Relaxed crystal structures

FeVO4 (I41md), relaxed in r2SCAN:
{"group": "I4_1md", "cell": {"a": 6.408, "c": 5.811}, "sites": [["Fe", "4a", 0, 0, 0], ["V", "4a", 0, 0, 0.5091], ["O", "8b", 0, 0.3035, 0.9787], ["O", "8b", 0, 0.3032, 0.5128]]}

Fe3GaO6 (Pc), relaxed in r2SCAN:
{"group": "Pc", "cell": {"a": 7.383, "b": 5.01, "c": 5.391, "beta": 95.74}, "sites": [["Fe", "2a", 0.855, 0.2495, 0.29], ["Fe", "2a", 0.643, 0.2501, 0.7145], ["Fe", "2a", 0.3548, 0.2499, 0.2902], ["Ga", "2a", 0.1437, 0.2498, 0.7098], ["O", "2a", 0.7472, 0.5581, 0.5029], ["O", "2a", 0.595, 0.0965, 0.3481], ["O", "2a", 0.9036, 0.0983, 0.6508], ["O", "2a", 0.2464, 0.9469, 0.5], ["O", "2a", 0.3997, 0.402, 0.6601], ["O", "2a", 0.0965, 0.407, 0.3533]]}
